Relaxed point defects in Sr5W3O14 (Cc)

Each is one defect in a periodic cell, named by the atoms that it adds and removes. Nearby atoms may have rearranged, and its site needn't be the most stable one. Unless it was free, the lattice is the bulk crystal's, which may come from another functional.

One O vacancy (O55Sr20W12, charge +2), loosely relaxed in r2SCAN:
87
Lattice="0 -10.7264 0 10.821 0 0.0109 -0.0101 0 10.8765" pbc="T T T"
Sr 8.111 -2.862 0.177
Sr 2.647 -8.124 0.284
Sr 7.964 -8.161 0.393
Sr 2.624 -2.798 0.417
Sr 0.054 -5.372 0.613
Sr 5.377 -0.011 0.568
O 5.37 -7.55 1.13
O 0.118 -2.272 1.171
O 1.602 -9.897 1.599
O 9.219 -9.935 1.619
O 7.05 -4.604 1.613
O 3.853 -4.58 1.692
O 7.275 -1.196 1.741
O 9.075 -6.521 1.772
O 3.579 -1.146 1.818
O 1.822 -6.555 2.034
O 6.719 -9.365 2.434
O 3.986 -9.301 2.53
O 1.405 -3.952 2.597
O 9.467 -3.998 2.557
W 7.99 -10.639 2.921
Sr 10.753 -8.225 2.869
Sr 5.509 -2.824 2.872
W 5.22 -8.031 2.975
W 8.05 -5.471 3.005
W 10.637 -2.669 3.004
W 2.581 -0.04 3.017
W 2.676 -5.216 3.068
O 6.81 -6.789 3.375
O 9.44 -1.365 3.401
O 1.317 -1.324 3.443
O 4.102 -6.691 3.501
O 1.742 -9.47 4.149
O 8.993 -9.559 4.151
O 7.214 -4.231 4.192
O 3.778 -4.075 4.205
O 9.23 -6.11 4.332
O 7.031 -0.755 4.306
O 3.708 -0.627 4.388
O 1.89 -5.84 4.655
O 5.518 -8.529 4.759
O 0.068 -3.087 4.828
Sr 10.773 -10.708 5.385
Sr 5.396 -5.407 5.481
Sr 8.024 -7.898 5.577
Sr 2.565 -2.499 5.555
Sr 2.574 -7.971 5.807
Sr 7.955 -2.559 5.786
Sr 10.736 -5.328 6.015
Sr 5.406 -0.02 5.952
O 0.122 -8.534 6.653
O 5.514 -3.234 6.715
O 7.097 -6.108 7.06
O 9.205 -0.758 7.067
O 1.616 -0.689 7.068
O 3.672 -9.573 7.242
O 7.272 -9.554 7.2
O 9.004 -4.121 7.299
O 3.984 -6.302 7.544
O 1.737 -4.035 7.496
O 1.365 -6.656 7.861
O 9.467 -6.729 7.951
O 4.044 -1.388 7.987
O 6.751 -1.381 7.995
Sr 10.742 -2.334 8.236
W 2.61 -5.401 8.334
Sr 5.632 -8.235 8.447
W 10.622 -8.047 8.441
W 8.009 -0.094 8.413
W 2.63 -10.598 8.469
W 8.03 -5.268 8.481
W 5.221 -2.68 8.472
O 1.377 -9.319 8.903
O 9.436 -9.336 8.925
O 3.988 -3.993 8.948
O 6.771 -3.993 8.985
O 7.184 -6.571 9.614
O 1.863 -1.188 9.618
O 9.036 -1.15 9.617
O 7.009 -9.962 9.767
O 3.813 -9.887 9.795
O 9.258 -4.727 9.817
O 2.382 -5.608 10.108
O 0.15 -7.532 10.201
O 5.46 -2.257 10.29
Sr 5.414 -5.313 10.87
Sr -0.004 0 10.873

One O vacancy (O55Sr20W12, charge +1, atomic moments summing to 0.9 μB), loosely relaxed in r2SCAN:
87
Lattice="0 -10.7264 0 10.821 0 0.0109 -0.0101 0 10.8765" pbc="T T T"
Sr 8.107 -2.863 0.164
Sr 2.629 -8.128 0.263
Sr 7.988 -8.155 0.367
Sr 2.645 -2.789 0.388
Sr 0.065 -5.387 0.614
Sr 5.373 -0.013 0.561
O 5.377 -7.544 1.134
O 0.13 -2.253 1.178
O 1.598 -9.902 1.606
O 9.222 -9.947 1.617
O 7.052 -4.612 1.611
O 3.859 -4.58 1.69
O 7.273 -1.204 1.738
O 9.082 -6.526 1.779
O 3.579 -1.144 1.823
O 1.833 -6.567 2.04
O 6.719 -9.371 2.415
O 3.985 -9.298 2.53
O 9.465 -3.993 2.544
O 1.406 -3.957 2.575
W 7.985 -10.641 2.916
Sr 10.753 -8.228 2.859
Sr 5.512 -2.824 2.865
W 5.222 -8.03 2.977
W 8.055 -5.47 3.009
W 10.64 -2.668 3.002
W 2.582 -0.038 3.027
W 2.676 -5.214 3.062
O 6.819 -6.791 3.379
O 9.441 -1.365 3.408
O 4.112 -6.687 3.515
O 1.321 -1.324 3.456
O 8.983 -9.554 4.143
O 1.741 -9.465 4.153
O 7.214 -4.227 4.19
O 3.776 -4.069 4.198
O 9.238 -6.093 4.338
O 7.027 -0.757 4.303
O 3.712 -0.621 4.395
O 1.884 -5.829 4.646
O 5.544 -8.544 4.745
O 0.082 -3.101 4.816
Sr 10.765 -10.703 5.381
Sr 5.382 -5.402 5.494
Sr 8.061 -7.893 5.606
Sr 2.594 -2.507 5.599
Sr 2.529 -7.947 5.849
Sr 7.926 -2.569 5.819
Sr 5.405 -0.031 5.98
Sr 10.746 -5.339 6.054
O 0.069 -8.499 6.612
O 5.478 -3.208 6.692
O 7.116 -6.087 7.036
O 9.191 -0.755 7.049
O 1.599 -0.684 7.042
O 3.674 -9.538 7.224
O 7.256 -9.535 7.2
O 9.026 -4.108 7.317
O 3.959 -6.32 7.501
O 1.695 -4.053 7.482
O 1.356 -6.664 7.897
O 9.461 -6.737 8.008
O 6.753 -1.352 8.012
O 4.022 -1.348 7.995
Sr 10.751 -2.323 8.223
W 2.686 -10.656 8.436
Sr 5.597 -8.238 8.446
W 10.691 -8.048 8.44
W 2.647 -5.361 8.37
W 8.033 -0.062 8.418
W 8.05 -5.295 8.484
W 5.279 -2.682 8.481
O 1.38 -9.338 8.849
O 9.453 -9.35 8.895
O 3.953 -4.011 8.938
O 6.777 -4.015 8.974
O 7.149 -6.589 9.607
O 1.832 -1.182 9.62
O 9.042 -1.153 9.617
O 7.01 -9.953 9.777
O 3.803 -9.875 9.795
O 9.243 -4.743 9.852
O 2.372 -5.64 10.136
O 0.135 -7.58 10.241
O 5.43 -2.288 10.324
Sr 0.004 -10.699 10.836
Sr 5.41 -5.306 10.85

One W vacancy (O56Sr20W11, charge -6), loosely relaxed in r2SCAN:
87
Lattice="0 -10.7264 0 10.821 0 0.0109 -0.0101 0 10.8765" pbc="T T T"
O 5.401 -7.976 0.142
Sr 2.959 -8.223 0.399
Sr 8.155 -2.853 0.386
Sr 7.792 -8.169 0.511
Sr 2.549 -2.833 0.519
Sr 0.039 -5.377 0.623
Sr 5.44 -10.592 0.652
O 0.019 -2.154 1.155
O 7.131 -4.864 1.464
O 3.728 -4.806 1.513
O 1.645 -10.109 1.592
O 9.182 -10.037 1.628
O 9.135 -6.636 1.846
O 1.77 -6.654 1.855
O 3.723 -1.257 1.874
O 7.18 -1.254 1.895
O 4.004 -9.406 2.462
O 6.797 -9.407 2.543
O 1.354 -3.989 2.523
O 9.476 -3.97 2.491
W 2.818 -10.621 2.972
W 8.023 -10.614 2.999
W 2.807 -5.487 3.032
W 8.036 -5.495 3.007
W 10.804 -2.684 2.999
Sr 0.018 -7.833 3.225
Sr 5.416 -2.412 3.275
O 6.842 -6.712 3.523
O 1.375 -1.405 3.486
O 9.475 -1.397 3.505
O 3.975 -6.699 3.598
O 3.656 -4.108 4.095
O 7.219 -4.113 4.056
O 1.846 -9.503 4.192
O 9.025 -9.515 4.23
O 1.556 -6.082 4.39
O 9.258 -6.114 4.379
O 3.833 -0.738 4.435
O 7.019 -0.736 4.458
O 10.809 -3.194 4.845
Sr 5.431 -5.501 5.328
Sr 0.028 -0.02 5.355
Sr 2.505 -2.557 5.545
Sr 7.814 -7.836 5.608
Sr 2.949 -7.816 5.688
Sr 8.224 -2.569 5.65
Sr 5.406 -10.506 6.005
O 5.407 -8.046 6.002
Sr 10.788 -5.369 6.058
O 0.143 -8.584 6.644
O 5.564 -3.26 6.687
O 7.222 -5.779 6.953
O 3.694 -5.718 7.003
O 1.524 -0.867 7.12
O 9.323 -0.837 7.105
O 3.414 -9.641 7.213
O 7.435 -9.569 7.257
O 9.146 -4.057 7.329
O 1.668 -4.047 7.263
O 4.003 -1.432 7.847
O 1.325 -6.683 7.855
O 9.465 -6.737 7.888
O 6.78 -1.378 7.861
W 10.635 -8.04 8.414
W 2.532 -5.374 8.389
W 5.211 -2.678 8.424
W 8.076 -0.179 8.394
W 2.533 -10.695 8.47
W 8.068 -5.184 8.48
Sr 0.039 -2.669 8.501
Sr 5.484 -8.302 8.578
O 9.495 -9.376 8.928
O 1.34 -9.387 8.982
O 6.769 -3.99 9.035
O 4.022 -3.949 9.012
O 7.38 -6.596 9.499
O 3.44 -6.543 9.526
O 3.82 -10.172 9.733
O 1.782 -1.255 9.685
O 9.057 -1.242 9.657
O 7.12 -10.096 9.797
O 9.286 -4.568 9.831
O 1.571 -4.507 9.803
O 0.127 -7.486 10.144
O 5.556 -2.055 10.135
Sr 5.373 -5.556 10.792
Sr 10.786 -10.661 10.87

One W vacancy (O56Sr20W11, charge -5, atomic moments summing to 0.8 μB), loosely relaxed in r2SCAN:
87
Lattice="0 -10.7264 0 10.821 0 0.0109 -0.0101 0 10.8765" pbc="T T T"
O 5.403 -7.994 0.134
Sr 2.868 -8.236 0.362
Sr 8.179 -2.863 0.404
Sr 7.877 -8.185 0.467
Sr 2.532 -2.839 0.538
Sr 5.44 -10.62 0.637
Sr 0.04 -5.372 0.645
O 0.016 -2.189 1.14
O 7.121 -4.871 1.493
O 3.733 -4.814 1.536
O 1.629 -10.114 1.581
O 9.201 -10.039 1.618
O 1.781 -6.658 1.865
O 9.123 -6.638 1.856
O 3.722 -1.256 1.865
O 7.187 -1.252 1.885
O 3.991 -9.392 2.407
O 6.81 -9.391 2.484
O 1.355 -3.999 2.547
O 9.476 -3.978 2.512
W 2.822 -10.612 2.95
W 8.019 -10.603 2.976
W 8.034 -5.504 3.031
W 10.803 -2.686 3.001
W 2.809 -5.497 3.054
Sr 0.015 -7.842 3.207
Sr 5.419 -2.418 3.25
O 1.375 -1.403 3.462
O 9.477 -1.394 3.487
O 6.85 -6.719 3.59
O 3.967 -6.706 3.662
O 3.656 -4.108 4.106
O 7.224 -4.111 4.07
O 1.85 -9.5 4.178
O 9.024 -9.511 4.214
O 1.542 -6.086 4.399
O 9.276 -6.114 4.389
O 3.835 -0.725 4.418
O 7.017 -0.716 4.44
O 10.811 -3.17 4.861
Sr 5.433 -5.446 5.336
Sr 0.028 -0.021 5.332
Sr 2.49 -2.544 5.519
Sr 7.919 -7.838 5.637
Sr 8.241 -2.548 5.631
Sr 2.841 -7.82 5.712
Sr 5.401 -10.624 6.049
O 5.409 -8.069 5.961
Sr 10.791 -5.348 6.062
O 0.135 -8.571 6.639
O 5.565 -3.241 6.682
O 3.721 -5.781 7.021
O 7.196 -5.831 6.973
O 1.544 -0.836 7.103
O 9.312 -0.796 7.098
O 3.461 -9.608 7.232
O 7.377 -9.554 7.261
O 1.71 -4.056 7.266
O 9.117 -4.061 7.327
O 1.331 -6.688 7.868
O 9.46 -6.738 7.897
O 4.009 -1.422 7.853
O 6.777 -1.375 7.864
W 10.635 -8.039 8.42
W 2.547 -5.385 8.396
W 5.212 -2.677 8.426
W 8.064 -0.166 8.395
W 2.545 -10.687 8.467
W 8.059 -5.19 8.483
Sr 0.043 -2.668 8.487
Sr 5.449 -8.219 8.567
O 9.484 -9.367 8.928
O 1.339 -9.384 8.974
O 4.027 -3.955 9.004
O 6.768 -3.989 9.031
O 3.482 -6.552 9.536
O 7.342 -6.59 9.517
O 9.038 -1.246 9.643
O 3.816 -10.146 9.739
O 1.799 -1.254 9.669
O 7.114 -10.076 9.796
O 9.282 -4.597 9.831
O 1.584 -4.534 9.809
O 5.556 -2.07 10.14
O 0.125 -7.493 10.153
Sr 5.374 -5.484 10.797
Sr 10.784 -10.692 10.862

One interstitial O atom (O57Sr20W12, charge -2), loosely relaxed in r2SCAN:
89
Lattice="0 -10.7264 0 10.821 0 0.0109 -0.0101 0 10.8765" pbc="T T T"
Sr 10.748 -0.114 0.143
Sr 2.62 -8.092 0.312
Sr 7.925 -8.136 0.401
Sr 2.718 -2.906 0.387
Sr 8.098 -2.77 0.385
Sr 5.327 -10.722 0.574
Sr 0.039 -5.28 0.68
O 0.334 -2.691 0.967
O 5.481 -7.532 1.226
O 1.636 -9.962 1.607
O 3.766 -4.774 1.584
O 9.166 -9.695 1.725
O 7.015 -4.618 1.699
O 9.001 -6.491 1.802
O 9.533 -1.34 1.906
O 3.599 -1.196 1.855
O 7.063 -1.082 1.869
O 1.719 -6.585 1.983
O 4.044 -9.376 2.551
O 9.443 -3.991 2.558
O 6.783 -9.322 2.708
O 1.452 -3.965 2.688
W 10.638 -2.642 2.924
W 5.376 -8.151 3.007
Sr 10.669 -8.068 3
W 2.692 -5.319 3.042
W 8.323 -0.187 3.016
W 2.602 -0.041 3.013
W 8.035 -5.426 3.067
Sr 5.469 -2.465 3.204
O 1.252 -1.296 3.371
O 4.067 -6.777 3.487
O 6.757 -6.7 3.549
O 3.783 -4.134 4.144
O 9.436 -1.471 4.104
O 9.075 -9.617 4.233
O 1.806 -9.503 4.185
O 9.244 -6.201 4.345
O 7.337 -4.131 4.258
O 3.719 -0.767 4.397
O 7.03 -0.731 4.382
O 1.77 -5.988 4.554
O 0.104 -3.256 4.692
O 5.391 -8.467 4.908
Sr 5.459 -5.348 5.423
Sr 0.041 -10.675 5.536
Sr 2.422 -2.654 5.48
Sr 7.946 -7.982 5.595
Sr 2.882 -7.871 5.62
Sr 8.079 -2.467 5.924
Sr 10.771 -5.408 6.027
Sr 5.363 -0.026 6.041
O 10.761 -8.487 6.724
O 5.486 -3.095 6.651
O 7.249 -5.963 6.989
O 3.896 -6.1 7.109
O 1.69 -0.819 7.094
O 9.162 -0.492 7.15
O 3.559 -9.543 7.267
O 7.11 -9.454 7.314
O 1.826 -4.201 7.27
O 9.172 -4.071 7.369
O 1.425 -6.813 7.939
O 6.75 -1.32 7.99
O 9.53 -6.624 8.113
O 4.075 -1.313 8.076
W 2.636 -5.514 8.393
W 2.562 -10.635 8.494
W 10.611 -8.024 8.53
W 8.069 -5.202 8.492
W 5.223 -2.662 8.461
W 7.964 -0.013 8.481
Sr 5.326 -8.157 8.551
Sr 0.12 -2.912 8.736
O 1.23 -9.438 8.906
O 4.039 -3.978 8.91
O 6.79 -3.93 8.889
O 9.336 -9.221 9.084
O 3.65 -6.546 9.649
O 7.21 -6.507 9.578
O 1.869 -1.204 9.691
O 8.933 -1.122 9.676
O 3.746 -9.875 9.814
O 1.657 -4.691 9.806
O 6.913 -9.894 9.85
O 9.22 -4.569 9.893
O 0.221 -7.515 10.27
O 5.494 -2.238 10.286
Sr 5.432 -5.3 10.851

One interstitial O atom (O57Sr20W12, charge -1, atomic moments summing to 0.9 μB), loosely relaxed in r2SCAN:
89
Lattice="0 -10.7264 0 10.821 0 0.0109 -0.0101 0 10.8765" pbc="T T T"
Sr 10.744 -0.001 0.094
Sr 2.873 -2.828 0.215
Sr 2.652 -8.118 0.342
Sr 8.028 -2.773 0.33
Sr 7.944 -8.12 0.385
Sr 5.336 -10.718 0.577
Sr 0.06 -5.295 0.647
O 5.457 -7.521 1.238
O 0.569 -2.766 1.151
O 1.628 -9.98 1.63
O 3.658 -4.714 1.552
O 9.155 -9.733 1.7
O 6.998 -4.615 1.697
O 9.004 -6.475 1.799
O 7.119 -1.096 1.845
O 9.663 -1.407 1.871
O 3.586 -1.185 1.855
O 1.719 -6.575 1.969
O 4.052 -9.371 2.561
O 9.429 -3.98 2.587
O 6.789 -9.345 2.655
O 1.355 -3.958 2.765
W 5.427 -8.217 2.997
Sr 10.679 -8.039 3.011
W 10.646 -2.7 3.045
W 8.386 -0.233 2.99
W 2.579 -0.066 3.038
W 2.787 -5.418 3.061
W 8.018 -5.43 3.065
Sr 5.458 -2.451 3.194
O 4.044 -6.747 3.486
O 6.748 -6.715 3.539
O 1.252 -1.293 3.477
O 3.778 -4.139 4.12
O 9.438 -1.47 4.104
O 9.072 -9.623 4.2
O 1.821 -9.486 4.193
O 9.229 -6.196 4.348
O 7.322 -4.138 4.257
O 7.048 -0.72 4.341
O 3.742 -0.77 4.394
O 1.714 -5.966 4.522
O 0.064 -3.233 4.824
O 5.385 -8.452 4.885
Sr 5.464 -5.35 5.432
Sr 0.035 -10.653 5.544
Sr 2.451 -2.658 5.481
Sr 7.99 -7.991 5.624
Sr 2.825 -7.853 5.655
Sr 8.053 -2.465 5.922
Sr 5.374 -0.022 6.023
Sr 10.747 -5.428 6.056
O 5.493 -3.098 6.649
O 10.709 -8.441 6.694
O 7.241 -5.969 7.015
O 3.889 -6.106 7.111
O 1.681 -0.846 7.08
O 1.832 -4.212 7.245
O 9.157 -0.509 7.153
O 3.552 -9.548 7.252
O 7.107 -9.465 7.316
O 9.134 -4.07 7.366
O 1.414 -6.809 7.931
O 6.746 -1.325 8.01
O 4.057 -1.33 8.072
O 9.528 -6.604 8.162
W 2.629 -5.507 8.394
W 2.557 -10.642 8.468
Sr 5.33 -8.145 8.543
W 10.613 -8.015 8.522
W 8.064 -5.195 8.512
W 5.229 -2.662 8.453
W 7.969 -0.011 8.489
Sr 0.12 -2.859 8.624
O 1.226 -9.429 8.837
O 4.051 -3.99 8.893
O 6.785 -3.913 8.927
O 9.339 -9.222 9.066
O 7.189 -6.491 9.598
O 3.624 -6.551 9.655
O 1.783 -1.178 9.672
O 8.955 -1.122 9.675
O 3.726 -9.913 9.81
O 1.652 -4.647 9.78
O 6.924 -9.893 9.858
O 9.218 -4.54 9.9
O 0.229 -7.554 10.278
O 5.445 -2.23 10.301
Sr 5.397 -5.316 10.877

One interstitial O atom (O57Sr20W12, charge -3, atomic moments summing to 1 μB), loosely relaxed in r2SCAN:
89
Lattice="0 -10.7264 0 10.821 0 0.0109 -0.0101 0 10.8765" pbc="T T T"
Sr 10.751 -0.123 0.175
Sr 2.67 -8.079 0.367
Sr 7.91 -8.15 0.421
Sr 2.715 -2.897 0.411
Sr 8.096 -2.773 0.416
Sr 5.326 -10.7 0.619
Sr 0.032 -5.276 0.706
O 0.342 -2.683 0.936
O 5.448 -7.566 1.189
O 3.729 -4.818 1.547
O 1.662 -9.967 1.599
O 9.164 -9.701 1.715
O 6.974 -4.632 1.673
O 8.996 -6.528 1.784
O 9.52 -1.34 1.906
O 3.621 -1.2 1.871
O 7.053 -1.089 1.874
O 1.686 -6.62 2.002
O 9.403 -4.02 2.524
O 4.06 -9.363 2.592
O 6.778 -9.309 2.696
O 1.446 -4.006 2.685
W 10.693 -2.621 2.934
W 5.418 -8.112 3.018
Sr 10.654 -8.069 3.002
W 8.099 -5.351 3.021
W 2.684 -5.332 3.041
W 8.349 -0.216 3.026
W 2.619 -0.014 3.032
Sr 5.474 -2.453 3.215
O 1.276 -1.265 3.393
O 4.06 -6.764 3.485
O 6.764 -6.688 3.506
O 3.789 -4.123 4.121
O 9.415 -1.44 4.115
O 9.074 -9.603 4.235
O 1.791 -9.468 4.195
O 9.232 -6.197 4.346
O 7.305 -4.132 4.259
O 3.72 -0.752 4.428
O 7.013 -0.734 4.393
O 1.77 -5.981 4.576
O 0.101 -3.243 4.705
O 5.41 -8.451 4.923
Sr 5.459 -5.365 5.378
Sr 0.034 -10.679 5.517
Sr 2.422 -2.657 5.458
Sr 7.931 -7.97 5.562
Sr 2.865 -7.864 5.629
Sr 8.07 -2.475 5.905
Sr 10.759 -5.4 6.019
Sr 5.376 -0.016 6.032
O 10.761 -8.486 6.717
O 5.49 -3.104 6.659
O 7.246 -5.951 6.982
O 3.893 -6.079 7.102
O 1.694 -0.82 7.091
O 9.176 -0.513 7.159
O 3.566 -9.537 7.271
O 7.133 -9.458 7.319
O 1.817 -4.189 7.274
O 9.165 -4.068 7.384
O 1.418 -6.806 7.917
O 6.762 -1.333 7.984
O 9.523 -6.629 8.117
O 4.084 -1.304 8.069
W 2.629 -5.507 8.387
W 2.569 -10.638 8.491
W 10.616 -8.03 8.527
W 8.064 -5.212 8.496
W 5.224 -2.661 8.466
W 7.976 -0.023 8.484
Sr 5.338 -8.169 8.555
Sr 0.111 -2.902 8.763
O 1.227 -9.443 8.885
O 4.033 -3.973 8.913
O 6.782 -3.938 8.903
O 9.344 -9.23 9.084
O 3.643 -6.558 9.629
O 7.194 -6.53 9.56
O 1.88 -1.206 9.684
O 8.948 -1.137 9.675
O 3.746 -9.877 9.818
O 1.656 -4.7 9.808
O 6.917 -9.92 9.852
O 9.201 -4.59 9.906
O 0.243 -7.51 10.251
O 5.497 -2.223 10.28
Sr 5.416 -5.315 10.846

One interstitial Sr atom (O56Sr21W12, charge +2), loosely relaxed in r2SCAN:
89
Lattice="0 -10.7264 0 10.821 0 0.0109 -0.0101 0 10.8765" pbc="T T T"
Sr 2.655 -8.164 0.201
Sr 8.168 -2.84 0.308
Sr 5.416 -0.205 0.286
Sr 8.005 -8.141 0.365
Sr 2.553 -2.793 0.443
Sr 0.021 -5.377 0.474
O 0.042 -2.265 1.144
O 5.515 -7.526 1.193
O 1.639 -10.042 1.511
O 9.335 -9.91 1.589
O 7.046 -4.775 1.572
O 3.79 -4.729 1.559
O 1.819 -6.549 1.804
O 9.065 -6.518 1.815
O 3.684 -1.187 2.001
O 7.249 -1.166 2.006
O 4.015 -9.3 2.469
O 6.894 -9.305 2.536
O 1.372 -3.968 2.512
O 9.401 -3.991 2.516
Sr 5.443 -3.302 2.582
W 8.302 -10.532 2.971
W 5.244 -7.966 2.959
Sr 0.017 -7.832 3.036
W 8.049 -5.498 3.045
W 2.601 -5.296 2.965
W 10.636 -2.728 2.969
W 2.441 -0.003 3.002
O 1.297 -1.364 3.426
O 9.514 -1.342 3.432
Sr 5.422 -0.328 3.438
O 4.039 -6.732 3.526
O 6.739 -6.741 3.546
O 1.653 -9.398 4.042
O 9.281 -9.408 4.12
O 3.675 -4.171 4.1
O 7.236 -4.145 4.119
O 9.207 -6.162 4.362
O 1.635 -6.086 4.358
O 3.477 -0.456 4.606
O 7.393 -0.389 4.617
O 5.447 -8.744 4.688
O 0.049 -3.203 4.75
Sr 0.04 -10.692 5.506
Sr 5.415 -5.211 5.54
Sr 2.522 -2.563 5.514
Sr 7.883 -8.057 5.576
Sr 2.715 -7.976 5.722
Sr 8.115 -2.502 5.734
Sr 10.798 -5.444 6.043
Sr 5.378 -0.135 6.409
O 0.182 -8.524 6.648
O 5.478 -2.929 6.611
O 7.072 -6.163 7.013
O 3.827 -6.173 7.056
O 1.73 -0.784 7.101
O 9.23 -0.731 7.114
O 1.84 -4.203 7.171
O 9.052 -4.192 7.202
O 3.634 -9.532 7.313
O 7.182 -9.557 7.363
O 9.462 -6.753 7.939
O 1.344 -6.731 7.957
O 6.79 -1.388 8.158
O 4.131 -1.325 8.278
W 10.653 -8.046 8.433
Sr 5.4 -7.931 8.396
W 2.608 -5.469 8.362
W 8.063 -5.303 8.399
W 2.608 -10.627 8.515
Sr 0.068 -2.763 8.469
W 5.275 -2.729 8.489
W 8.09 -0.105 8.48
O 4.066 -4.037 8.749
O 6.765 -4.035 8.772
O 1.34 -9.367 8.936
O 9.473 -9.359 8.899
O 7.245 -6.558 9.579
O 3.605 -6.53 9.599
O 1.832 -1.19 9.674
O 9.088 -1.236 9.653
O 3.791 -9.911 9.837
O 1.669 -4.563 9.751
O 9.219 -4.617 9.752
O 7.174 -10.018 9.929
O 0.115 -7.557 10.209
O 5.512 -2.524 10.406
Sr 5.408 -5.335 10.704
Sr 10.807 -10.691 10.77

One interstitial W atom (O56Sr20W13, charge +6), loosely relaxed in r2SCAN:
89
Lattice="0 -10.7264 0 10.821 0 0.0109 -0.0101 0 10.8765" pbc="T T T"
Sr 8.17 -8.263 0.224
Sr 5.427 -5.747 0.222
Sr 0.008 -5.411 0.346
Sr 2.268 -2.635 0.475
Sr 8.481 -2.454 0.454
Sr 5.257 -10.359 0.611
W 5.317 -2.701 1.064
O 5.337 -7.916 1.177
O 6.658 -3.933 1.21
O 0.029 -2.115 1.318
O 4.072 -4.063 1.401
O 8.987 -10.597 1.52
O 2.181 -10.341 1.457
O 2.031 -6.446 1.701
O 9.091 -6.477 1.77
O 6.556 -1.47 1.778
O 4.008 -1.523 1.92
O 9.452 -4.015 2.523
O 6.919 -9.28 2.57
O 1.393 -3.981 2.572
O 4.24 -9.515 2.982
Sr 0.086 -7.805 2.997
O 6.703 -6.5 3.018
W 8.136 -10.512 3.122
W 5.284 -8.043 3.062
W 8.235 -5.523 3.147
W 2.531 -5.324 3.095
W 10.638 -2.692 3.1
W 2.669 -0.099 3.169
O 4.018 -6.766 3.401
O 1.377 -1.395 3.505
O 9.424 -1.421 3.609
Sr 5.496 -2.485 3.924
O 1.782 -9.499 4.047
O 9.201 -9.401 4.056
O 3.691 -4.298 4.102
O 7.38 -4.185 4.108
O 1.473 -6.093 4.322
O 9.18 -6.332 4.426
O 7.111 -0.673 4.392
O 3.778 -0.84 4.479
O 5.856 -8.204 4.832
O 0.043 -3.249 4.851
Sr 5.493 -5.578 5.41
Sr 0.049 -10.67 5.504
Sr 2.52 -2.665 5.635
Sr 8.243 -2.526 5.829
Sr 2.409 -7.847 5.95
Sr 5.404 -10.501 6.003
Sr 8.248 -8.065 6.071
Sr 10.688 -5.441 6.234
O 5.486 -3.105 6.348
O 10.793 -8.373 6.651
O 3.75 -6.131 7.029
O 1.672 -0.82 7.003
O 9.156 -0.607 6.999
O 3.545 -9.501 7.103
O 7.131 -6.129 7.113
O 1.715 -4.269 7.19
O 9.01 -4.165 7.376
O 7.081 -9.558 7.491
O 4.163 -1.283 7.874
O 6.843 -1.515 8.015
W 5.272 -2.718 8.112
O 1.352 -6.751 8.162
Sr 5.341 -7.838 8.302
O 9.512 -6.65 8.269
Sr 0.126 -2.558 8.318
W 2.669 -10.64 8.367
W 2.625 -5.394 8.416
W 10.656 -8.045 8.533
O 4 -3.9 8.529
W 8.036 -0.149 8.488
W 7.963 -5.203 8.587
O 1.335 -9.368 8.79
O 9.383 -9.305 8.866
O 6.58 -3.988 8.858
O 9.284 -1.161 9.515
O 3.833 -9.895 9.632
O 3.667 -6.436 9.621
O 1.859 -1.128 9.567
O 7.196 -6.576 9.677
O 1.713 -4.491 9.792
O 7.192 -10.292 10.031
O 9.018 -4.511 9.957
O 5.166 -2.169 10.236
O 0.05 -7.82 10.443
Sr 0.097 -10.62 10.805
Sr 2.564 -8.163 10.859

O in place of one Sr atom (O57Sr19W12, charge +2), loosely relaxed in r2SCAN:
88
Lattice="0 -10.7264 0 10.821 0 0.0109 -0.0101 0 10.8765" pbc="T T T"
Sr 5.354 -5.419 0.016
Sr 2.522 -8.223 0.193
Sr 2.574 -2.907 0.233
Sr 7.953 -2.891 0.212
Sr 8.1 -8.197 0.38
Sr 5.369 -10.718 0.552
Sr 10.769 -5.505 0.704
O 5.519 -7.613 1.225
O 0.152 -2.179 1.217
O 1.758 -10.163 1.574
O 3.787 -4.567 1.664
O 6.873 -4.532 1.678
O 9.273 -10.04 1.758
O 1.95 -6.534 1.808
O 8.807 -6.415 1.808
O 3.673 -1.388 1.806
O 7.052 -1.342 2.128
O 6.798 -9.408 2.448
O 4.031 -9.417 2.517
O 1.275 -4.049 2.537
O 9.348 -3.912 2.491
W 8.024 -10.714 2.853
Sr 5.293 -3.007 2.873
W 2.734 -0.273 2.876
W 5.197 -8.058 3.007
W 7.906 -5.408 3.049
W 2.584 -5.284 2.984
W 10.617 -2.715 2.984
O 0.869 -8.435 3.546
O 4.03 -6.772 3.496
O 6.7 -6.728 3.53
O 1.405 -1.383 3.506
O 9.438 -1.356 3.453
O 10.444 -8.606 3.831
O 1.689 -9.457 4.155
O 3.598 -4.174 4.213
O 7.08 -4.056 4.191
O 3.807 -0.6 4.382
O 1.73 -6.056 4.46
O 9.032 -5.858 4.451
O 7.977 -10.408 4.651
O 5.562 -8.608 4.753
O 0.047 -3.143 4.779
Sr 10.649 -0.047 5.431
Sr 5.352 -5.396 5.48
Sr 8.079 -7.929 5.59
Sr 2.601 -2.502 5.681
Sr 8.002 -2.631 5.894
Sr 2.49 -7.942 5.962
Sr 10.79 -5.378 6
Sr 5.466 -10.702 6.055
O 0.013 -8.596 6.657
O 5.517 -3.186 6.677
O 1.729 -0.482 6.881
O 3.764 -6.152 7.128
O 7.016 -6.18 7.095
O 9.237 -0.853 7.186
O 3.765 -9.514 7.301
O 1.794 -4.166 7.274
O 8.998 -4.24 7.29
O 7.288 -9.515 7.372
O 1.29 -6.747 7.935
O 4.012 -1.401 7.929
O 9.397 -6.792 7.986
O 6.74 -1.373 7.972
W 2.623 -10.621 8.426
Sr 5.416 -7.94 8.424
W 2.554 -5.471 8.432
W 10.598 -8.072 8.462
W 7.975 -5.328 8.505
W 5.189 -2.699 8.454
W 8.03 -0.131 8.476
Sr 10.723 -2.89 8.585
O 1.382 -9.326 8.897
O 3.971 -3.983 8.945
O 6.717 -4.039 8.947
O 9.465 -9.414 8.977
O 1.77 -1.238 9.463
O 7.204 -6.608 9.668
O 3.545 -6.547 9.66
O 9.045 -1.259 9.696
O 3.767 -10.023 9.823
O 1.515 -4.694 9.823
O 9.173 -4.686 9.843
O 7.137 -10.126 9.964
O 0.053 -7.606 10.247
O 5.484 -2.197 10.24
Sr 0.009 -0.007 10.825
